Relaxed structures: amorphous Ge50As17Se24Te9

A learned potential made each cell by melting and quenching, and DFT then relaxed it at 0 K.

A cell of the glass, with its volume free (As16Ge48Se23Te9), relaxed in r2SCAN+rVV10:
96
Lattice="13.602 0 0 0 13.602 0 0 0 13.602" pbc="T T T"
Ge 5.203 11.223 0.327
As 0.901 13.011 0.536
Se 10.905 10.545 0.641
Se 7.531 12.434 0.593
Te 4 0.418 0.765
Ge 4.314 7.474 0.799
Ge 12.125 12.611 1.034
Te 6.644 8.83 1.124
As 6.265 2.524 1.542
As 5.525 4.89 1.672
Se 9.187 5.383 1.654
Ge 8.68 3.138 2.025
Ge 3.169 4.156 1.975
Ge 1.88 11.322 2.047
Se 12.887 3.48 2.303
Ge 4.35 11.478 2.695
Te 0.072 9.516 2.8
Te 1.912 6.34 2.866
Ge 8.387 13.35 2.875
Ge 12.14 13.091 3.442
Ge 11.839 1.913 3.724
As 2.825 2.408 3.702
Ge 5.271 1.919 3.764
Ge 5.96 13.145 3.801
Te 11.452 6.996 3.963
Ge 13.315 5.149 4.052
Ge 5.736 5.377 4.079
Se 9.553 2.467 4.194
Se 4.328 9.526 4.168
Se 7.365 7.105 4.251
Te 1.047 12.95 4.375
Se 8.925 11.397 4.493
Ge 3.457 5.854 4.959
Ge 0.47 10.534 5.137
Se 6.402 3.401 5.298
Ge 10.951 12.444 5.573
As 2.694 3.717 5.83
Se 12.839 1.904 5.902
Ge 6.993 12.145 5.86
Ge 2.764 9.863 5.978
Ge 0.227 4.258 6.391
Se 12.076 10.466 6.435
Ge 6.993 7.592 6.535
Ge 11.171 6.803 6.633
Se 9.84 4.701 6.691
Ge 2.915 7.502 6.676
Se 9.276 8.52 6.864
Ge 10.644 1.113 7.009
Se 0.577 7.034 6.963
As 6.218 10.114 7.088
Se 4.034 13.5 7.056
As 7.912 0.004 7.628
Ge 4.016 11.182 7.673
Ge 6.315 5.34 7.849
Se 0.508 12.562 8.374
Ge 2.634 2.356 8.647
Ge 5.722 0.506 8.701
Ge 12.302 0.461 8.911
Te 4.154 6.807 8.9
As 8.989 11.775 8.896
Ge 9.895 4.858 9.02
As 5.196 2.897 9.061
Ge 8.946 8.401 9.28
Se 12.957 2.719 9.421
Ge 0.451 6.435 9.356
As 7.149 10.156 9.422
Ge 2.364 4.805 9.573
Se 7.854 6.183 9.726
Te 0.912 8.939 9.898
Se 9.273 2.805 10.026
As 3.813 11.038 10.122
Ge 11.714 6.086 10.244
Ge 1.853 12.568 10.341
As 5.53 12.723 10.747
As 2.075 1.283 10.937
Ge 10.99 8.433 10.86
Ge 9.204 12.811 11.133
Se 11.666 13.096 11.146
As 5.492 3.102 11.524
Ge 3.537 4.664 11.802
Ge 4.257 0.979 11.862
Ge 13.35 2.936 11.88
Se 4.701 6.731 12.131
Ge 9.645 3.912 12.19
Ge 7.65 8.975 12.273
Ge 0.744 11.432 12.258
As 11.891 4.908 12.389
Ge 13.465 9.071 12.37
Ge 7.656 0.806 12.457
Se 9.64 7.571 12.792
Ge 9.046 10.995 12.82
Ge 7.975 5.609 13.037
Ge 11.892 1.059 13.109
Te 2.565 9.638 13.45
Se 1.993 3.876 13.486
As 9.599 1.926 13.598

A cell of the glass, with its volume free (As18Ge52Se25Te9), relaxed in r2SCAN+rVV10:
104
Lattice="13.9706 0 0 0 13.9706 0 0 0 13.9706" pbc="T T T"
Se 1.388 13.544 0.244
Ge 4.806 10.312 0.323
Ge 2.556 1.767 0.456
Se 8.724 2.093 0.473
Te 1.094 9.559 0.476
Ge 4.649 0.219 0.641
As 11.911 6.419 0.579
Ge 6.288 2.134 0.698
Ge 10.191 8.127 1.158
Ge 6.937 9.365 1.253
As 11.109 13.556 1.532
As 7.875 11.642 1.785
Ge 12.871 1.542 1.99
As 12.677 11.751 2.165
Se 3.629 10.996 2.288
Ge 1.205 5.655 2.417
As 11.084 3.337 2.507
Ge 5.431 12.634 2.473
Se 9.105 6.524 2.587
Ge 11.001 9.989 2.707
Se 5.52 3.207 2.804
Ge 12.846 6.479 2.924
Te 3.313 7.149 3.12
Ge 7.057 7.661 3.215
Se 1.436 3.453 3.274
Se 8.248 0.669 3.559
Ge 9.011 10.897 3.85
Ge 5.512 5.713 4.128
Ge 12.315 8.538 4.243
Ge 9.756 2.421 4.294
As 12.386 4.444 4.279
Se 4.521 13.969 4.363
Ge 13.078 12.394 4.537
Ge 6.229 1.766 4.609
As 1.43 11.663 4.803
As 13.196 0.885 4.891
Ge 9.716 13.002 5.004
Ge 8.178 8.903 5.096
Ge 2.725 4.198 5.21
Se 8.397 4.241 5.164
As 0.728 9.291 5.185
Ge 10.504 5.351 5.594
Se 5.233 10.577 5.623
As 10.446 7.81 5.762
Ge 2.764 7.824 5.901
Se 2.551 1.863 6.247
Te 11.109 1.507 6.37
Ge 5.353 12.877 6.433
Te 0.898 5.845 6.698
Te 11.782 11.287 6.747
Ge 7.858 13.086 6.678
Se 5.486 6.376 6.752
Ge 0.602 0.594 6.959
Ge 6.908 9.668 7.113
Ge 5.965 2.065 7.157
Ge 1.54 12.194 7.295
Ge 0.194 10.052 7.482
Ge 6.643 4.454 7.726
Se 8.08 1.208 7.926
As 11.181 4.794 7.932
Ge 11.149 7.314 8.131
Se 8.133 11.345 8.298
Ge 3.596 2.595 8.409
Ge 3.827 12.274 8.403
Te 3.055 8.922 8.724
Se 13.772 1.91 8.835
Ge 8.881 5.003 8.843
Ge 5.728 8.152 8.756
Ge 1.715 4.697 9.057
Ge 12.798 8.801 9.327
Ge 12.069 12.123 9.335
Se 10.795 0.141 9.506
Te 8.922 7.537 9.544
Se 3.436 0.424 9.711
Se 5.31 4.837 9.794
Se 0.464 12.204 9.945
Ge 2.454 6.863 10.252
Ge 1.038 0.649 10.499
As 13.541 4.991 10.458
As 11.037 10.211 10.515
Ge 3.572 10.871 10.843
Se 5.911 10.109 10.886
As 0.09 7.334 10.991
Ge 6.163 7.648 11.245
Se 8.922 4.17 11.262
Se 6.49 1.4 11.354
Ge 6.48 3.771 11.491
Ge 10.065 13.701 11.706
Se 8.376 12.096 11.772
Se 2.436 2.641 11.906
Ge 8.731 1.74 12.121
As 3.902 7.002 12.241
Ge 0.624 4.055 12.527
Ge 13.779 0.268 12.637
Ge 3.157 9.265 12.804
As 11.791 10.478 12.825
Se 5.14 12.403 13.017
Ge 11.811 12.927 13.212
Te 12.543 2.558 13.276
As 8.45 8.561 13.425
Ge 13.926 7.428 13.562
Ge 9.389 10.854 13.643
Te 5.604 4.513 13.76
As 1.68 5.717 13.965

A cell of the glass, with its volume free (As16Ge48Se23Te9), relaxed in r2SCAN+rVV10:
96
Lattice="13.7119 0 0 0 13.7119 0 0 0 13.7119" pbc="T T T"
As 8.638 13.365 0.057
Ge 0.044 8.477 0.262
Se 6.247 13.241 0.396
Ge 7.612 3.528 0.725
As 8.93 10.143 0.986
Ge 10.961 3.678 1.187
Te 12.258 0.397 1.255
Ge 2.371 0.339 1.571
As 9.117 5.27 1.551
As 13.112 4.806 1.73
Ge 6.581 9.893 1.819
Se 3.643 4.206 2.226
Ge 8.621 0.686 2.258
Ge 0.338 11.019 2.31
Se 2.723 11.763 2.272
Ge 4.283 1.829 2.444
Se 0.99 8.544 2.532
Ge 6.747 2.272 2.629
Ge 5.7 12.139 2.662
As 10.728 1.825 2.866
Se 6.352 7.719 2.875
Te 10.202 8.894 2.856
Ge 0.428 0.981 2.997
Ge 0.183 3.344 3.567
As 11.743 5.834 3.579
Ge 12.176 11.857 3.856
Te 8.142 12.419 3.983
Ge 2.302 4.439 4.17
Ge 8.193 8.038 4.329
Ge 13.307 7.617 4.365
Se 3.822 1.011 4.706
Ge 7.944 2.888 4.786
Se 0.098 13.393 4.948
As 12.182 3.96 5.224
As 1.616 6.563 5.308
Te 4.043 10.812 5.283
Se 5.986 4.245 5.441
Ge 12.754 9.898 5.477
Te 9.383 6.013 5.586
Ge 7.521 0.596 5.837
Ge 3.698 3.08 5.896
Se 4.359 6.903 6.278
As 7.689 9.398 6.359
Se 9.84 0.567 6.621
Ge 0.095 5.15 6.61
Ge 5.268 9.039 6.707
Se 10.888 9.583 6.992
Se 0.869 9.851 7.045
Ge 6.068 5.705 7.424
Ge 8.068 7.241 7.48
Ge 3.716 12.243 7.516
Se 1.443 3.464 7.696
Ge 5.984 13.517 7.71
As 1.745 13.635 7.96
Te 4.773 2.083 8.304
As 12.921 6.503 8.444
Ge 11.573 2.608 8.457
Ge 0.286 11.69 8.47
Ge 11.406 11.312 8.561
As 1.547 7.207 8.814
Ge 9.843 13.275 8.777
Te 9.121 3.769 9.2
Ge 5.21 9.14 9.176
As 7.229 10.518 9.315
Ge 2.333 4.961 9.48
Ge 4.857 5.05 9.498
Se 9.323 7.212 9.503
Ge 3.611 10.916 9.585
Ge 7.495 13.506 9.742
Ge 12.568 4.506 9.957
Se 11.53 0.745 10.055
Ge 2.975 0.964 10.355
As 1.355 10.778 10.54
Ge 7.703 2.1 10.64
Se 4.833 7.244 10.584
Ge 8.806 9.258 10.625
Ge 0.791 8.396 10.84
Ge 11.981 7.938 10.933
Se 11.008 10.407 10.87
As 4.383 12.601 11.12
Ge 5.797 3.552 11.23
Ge 10.452 4.734 11.376
Te 0.938 4.004 11.455
Ge 6.752 11.836 11.522
Se 4.173 2.442 12.431
As 11.063 2.692 12.642
Se 1.968 7.752 12.818
Ge 2.583 11.607 12.767
Ge 8.745 1.969 12.85
Ge 8.801 6.077 12.94
Ge 8.223 8.524 12.938
Se 6.415 5.139 13.043
Se 1.508 0.154 13.057
Te 5.653 9.071 13.213
Se 11.784 7.345 13.318
Se 13.315 10.79 13.703

A cell of the glass, with its volume free (As18Ge52Se25Te9), relaxed in r2SCAN+rVV10:
104
Lattice="14.1067 0 0 0 14.1067 0 0 0 14.1067" pbc="T T T"
Te 5.866 4.562 0.089
Ge 6.171 12.387 0.218
Ge 6.947 0.68 0.316
As 13.848 2.014 0.447
As 9.206 3.463 0.482
Ge 11.939 0.509 1.029
Se 12.302 5.722 0.991
Ge 7.984 10.782 1.042
As 4.841 8.691 1.092
Ge 5.139 2.24 1.165
Se 13.227 10.803 1.172
As 10.814 7.545 1.465
Te 2.122 5.689 1.712
Ge 0.686 8.074 1.866
Ge 2.78 11.761 1.913
Ge 10.123 1.894 2.099
Ge 4.803 6.265 2.116
Se 4.857 12.897 2.218
Ge 13.134 12.865 2.368
As 8.119 0.51 2.545
Ge 2.867 9.194 2.471
Se 9.256 12.472 2.472
Se 1.34 13.692 2.458
As 8.933 6.319 2.584
As 7.71 8.413 3.043
Ge 5.205 2.391 3.698
Ge 9.615 9.933 3.948
Se 2.828 2.717 4.003
Te 13.006 5.688 4.348
Ge 12.96 8.494 4.341
Se 10.816 2.655 4.407
Se 6.355 4.378 4.582
Ge 10.38 6.209 4.59
Ge 2.178 0.469 4.724
Te 12.536 11.845 4.669
Te 3.628 8.16 4.76
Ge 6.215 8.724 4.999
As 5.656 0.346 5.088
Ge 10.016 0.332 5.119
Se 13.953 1.303 5.079
Ge 6.059 11.304 5.138
Se 10.629 8.305 5.676
Se 8.501 11.293 5.785
Ge 9.695 4.276 5.947
Ge 7.781 0.983 6.183
Se 0.476 8.895 6.188
Ge 7.454 3.4 6.469
Ge 13.432 13.485 6.614
Te 3.325 5.084 6.672
Ge 13.606 5.071 6.854
Ge 0.811 2.861 7.027
Se 6.904 7.793 7.103
Ge 4.499 0.853 7.198
Se 11.295 0.546 7.389
Se 5.338 11.053 7.652
Se 2.308 14.066 7.656
Ge 0.464 7.156 7.822
Ge 12.382 10.553 7.806
Ge 7.696 9.968 7.904
Te 11.269 4.527 8.135
Ge 4.399 3.175 8.174
Ge 12.787 2.292 8.435
As 7.984 14.018 8.425
Ge 5.679 13.274 8.534
As 6.657 4.032 8.718
As 2.592 6.409 8.82
Se 11.379 8.378 8.909
Te 10.679 12.071 9.321
Ge 1.133 4.423 9.52
Se 0.23 10.514 9.558
Ge 7.376 1.887 9.744
Ge 2.458 0.688 9.946
Ge 13.617 8.179 9.911
As 3.097 3.055 10.285
Ge 9.925 9.814 10.319
Ge 7.373 9.592 10.656
Ge 4.523 13.587 10.679
As 12.439 1.424 10.808
As 0.377 0.056 11.136
Se 9.187 2.65 11.086
Ge 13.058 11.933 11.255
Se 4.192 9.887 11.381
Se 7.77 11.953 11.37
Se 5.858 1.279 11.512
Se 10.451 6.038 11.788
As 0.387 5.075 11.863
Se 3.777 6.395 12.006
Ge 13.261 7.324 12.31
Ge 13.031 3.143 12.513
Ge 4.429 11.969 12.539
Se 11.043 9.871 12.562
Ge 3.704 2.685 13.138
Te 7.36 8.21 13.052
As 10.827 13.833 13.054
Ge 8.963 1.429 13.168
Ge 3.51 8.431 13.172
Ge 0.366 10.887 13.165
Ge 1.561 0.804 13.282
Ge 2.401 4.879 13.327
Ge 9.853 7.818 13.298
Ge 9.334 11.745 13.267
Ge 11.132 4.427 13.444
As 1.08 8.528 13.514
As 2.272 12.382 13.682

A cell of the glass, with its volume free (As16Ge48Se23Te9), relaxed in r2SCAN+rVV10:
96
Lattice="13.6451 0 0 0 13.6451 0 0 0 13.6451" pbc="T T T"
Ge 5.042 5.897 0.099
Se 4.656 8.246 0.27
Ge 9.086 6.067 0.574
As 3.486 2.646 0.817
Ge 1.191 8.418 0.769
Ge 13.287 4.024 0.871
Ge 10.028 2.566 0.998
Te 1.056 1.802 1.167
As 9.769 10.122 1.185
Ge 4.669 13.039 1.382
Ge 13.109 11.881 1.475
Ge 8.465 8.091 1.802
Te 2.191 10.941 1.923
Te 6.745 1.248 1.955
As 6.073 4.942 2.151
Ge 6.044 8.646 2.175
Se 10.958 0.857 2.369
As 9.626 4.511 2.431
Ge 6.087 11.144 2.401
Se 1.598 5.9 2.68
Ge 13.126 7.436 2.663
Ge 12.032 5.065 2.8
Se 11.616 10.269 2.772
As 8.493 11.476 2.866
As 4.224 3.587 3.048
Se 3.521 0.23 3.693
Ge 8.918 0.411 3.801
As 5.768 6.767 3.818
Se 9.368 7.64 3.96
Ge 1.701 2.119 4.085
Ge 3.503 5.717 4.056
Ge 2.792 10.64 4.471
Se 0.242 0.018 4.706
Ge 5.302 11.04 4.711
As 13.093 3.932 4.764
Ge 8.723 9.804 4.802
Ge 5.26 1.62 4.856
As 13.484 8.004 5.121
Se 9.189 2.78 5.172
As 2.295 8.348 5.29
Ge 12.796 10.444 5.352
Se 6.613 9.387 5.84
Ge 11.482 2.511 5.916
Ge 2.04 12.52 5.925
Se 10.194 12.898 5.969
Se 5.875 12.963 6.106
Ge 6.983 5.047 6.202
Ge 13.01 5.854 6.369
Ge 10.513 10.538 6.416
Ge 3.398 5.201 6.49
Ge 12.362 0.288 6.746
Te 3.229 2.46 6.688
Te 8.888 6.71 7.389
Ge 8.713 1.881 7.533
Se 5.186 6.288 7.538
Ge 2.1 9.38 7.493
Se 0.457 11.143 7.477
Ge 3.877 13.182 7.726
Ge 1.385 5.592 7.765
Se 4.22 10.438 7.898
Se 6.822 3.32 8.061
Ge 0.543 2.136 8.188
Ge 11.355 6.034 8.243
Te 11.076 3.32 8.442
Se 10.053 10.364 8.779
Ge 1.754 7.585 9.048
Ge 10.621 12.746 9.233
Ge 8.481 4.954 9.595
As 6.266 12.373 9.646
Ge 1.146 4.051 9.669
Te 1.216 0.193 9.805
Se 8.291 0.02 10.066
Ge 4.448 9.593 10.196
As 3.697 7.289 10.509
As 13.517 8.036 10.494
As 3.34 3.623 10.694
Se 7.462 6.91 10.721
Ge 13.392 5.583 11.045
As 6.543 10.441 11.155
Se 2.646 10.825 11.342
Se 5.033 0.041 11.378
Ge 10.947 5.093 11.489
Ge 2.805 1.322 11.633
Te 6.988 3.123 11.758
Ge 1.927 8.483 11.952
Te 11.175 12.836 12.061
Ge 10.917 10.098 12.321
Ge 8.492 12.822 12.434
Ge 7.201 5.578 12.633
Ge 4.771 11.549 12.709
Se 11.72 3 12.916
Ge 3.058 4.58 12.95
As 0.863 5.724 13.245
Se 11.074 6.879 13.193
Se 13.26 10.223 13.213
Ge 8.185 1.492 13.438

A cell of the glass, with its volume free (As18Ge52Se25Te9), relaxed in r2SCAN+rVV10:
104
Lattice="13.9654 0 0 0 13.9654 0 0 0 13.9654" pbc="T T T"
As 2.289 2.958 0.043
Ge 0.031 6.35 0.013
Ge 12.426 2.615 0.523
As 6.869 8.415 0.546
As 5.681 4.44 0.578
Ge 11.472 11.55 0.662
Ge 0.332 4.092 1.069
Te 0.924 13.779 1.102
Ge 11.271 9.085 1.242
Ge 5.734 0.218 1.257
Ge 9.456 0.362 1.515
Se 5.922 11.809 1.52
Se 9.537 5.412 1.571
As 7.542 1.851 1.732
Ge 5.51 6.672 1.658
Ge 13.512 8.155 1.691
As 3.081 6.883 1.837
Ge 3.798 3.359 1.965
Te 1.248 10.142 2.04
Ge 12.656 12.989 2.312
As 11.55 1.269 2.362
Ge 7.73 8.771 2.871
Te 3.935 0.932 3.058
As 3.388 8.956 3.099
Ge 0.481 4.824 3.436
Ge 10.123 8.466 3.428
Ge 7.206 11.231 3.425
Ge 2.906 5.089 3.523
Ge 13.278 6.964 3.832
Te 9.295 12.919 3.806
Se 6.213 7.221 3.953
Ge 7.692 1.158 4.171
Ge 13.173 11.106 4.245
As 10.945 6.274 4.336
Ge 8.028 4.735 4.618
Se 5.811 3.638 4.94
As 3.561 11.628 5.019
Te 0.182 13.59 5.093
Se 9.446 2.596 5.157
Te 10.536 10.182 5.349
Ge 2.813 8.145 5.36
Se 13.656 3.782 5.477
Ge 5.557 1.041 5.612
Te 6.061 11.954 5.683
Ge 3.408 5.802 5.82
Ge 0.467 7.715 5.884
Se 3.004 2.578 6.432
Ge 1.094 5.382 6.729
Ge 2.169 12.901 6.654
Ge 12.388 0.863 6.824
As 10.677 6.527 6.775
Se 13.604 9.792 6.798
Ge 8.296 5.752 6.944
As 3.697 9.836 6.867
Te 7.189 8.143 7.123
Ge 4.835 4.188 7.202
Ge 9.337 1.586 7.47
Ge 9.785 8.765 7.822
Ge 1.627 10.804 7.776
Ge 2.165 0.996 7.967
Se 6.891 1.721 8.009
Ge 11.95 4.579 7.969
Ge 10.766 13.048 8.13
Se 8.279 12.028 8.366
Se 13.88 1.15 8.732
As 4.634 12.725 8.906
Se 1.068 4.624 9.028
As 3.361 7.758 8.979
Se 11.893 11.066 9.03
Se 10.05 3.41 9.061
Ge 8.211 5.131 9.439
Ge 6.838 13.717 9.446
Ge 5.365 6.149 9.492
As 3.49 0.691 9.975
Se 13.393 8.048 9.977
Ge 11.903 6.145 10.057
Ge 1.449 6.727 10.106
Se 9.665 7.076 10.059
Ge 8.595 10.376 10.246
Se 1.455 10.931 10.186
Se 10.615 0.183 10.288
Se 4.503 4.136 10.837
Ge 4.203 8.947 10.929
Ge 10.699 11.84 10.946
Ge 4.75 11.35 10.98
Ge 1.958 13.105 11.156
Se 6.216 7.741 11.302
Se 6.983 11.416 11.94
Ge 7.285 13.931 11.963
Ge 7.278 4.908 12.17
Se 12.667 1.69 12.286
Te 8.997 2.849 12.489
Ge 2.034 6.621 12.523
Se 12.706 11.507 12.513
As 11.876 6.113 12.657
Ge 0.004 13.704 12.656
As 4.907 0.537 12.918
Se 2.795 8.844 12.871
As 3.594 12.383 12.891
Ge 3.662 4.786 12.987
As 10.497 8.162 13.039
Ge 8.535 6.719 13.694
Ge 10.681 4.228 13.837
Se 9.451 12.592 13.841
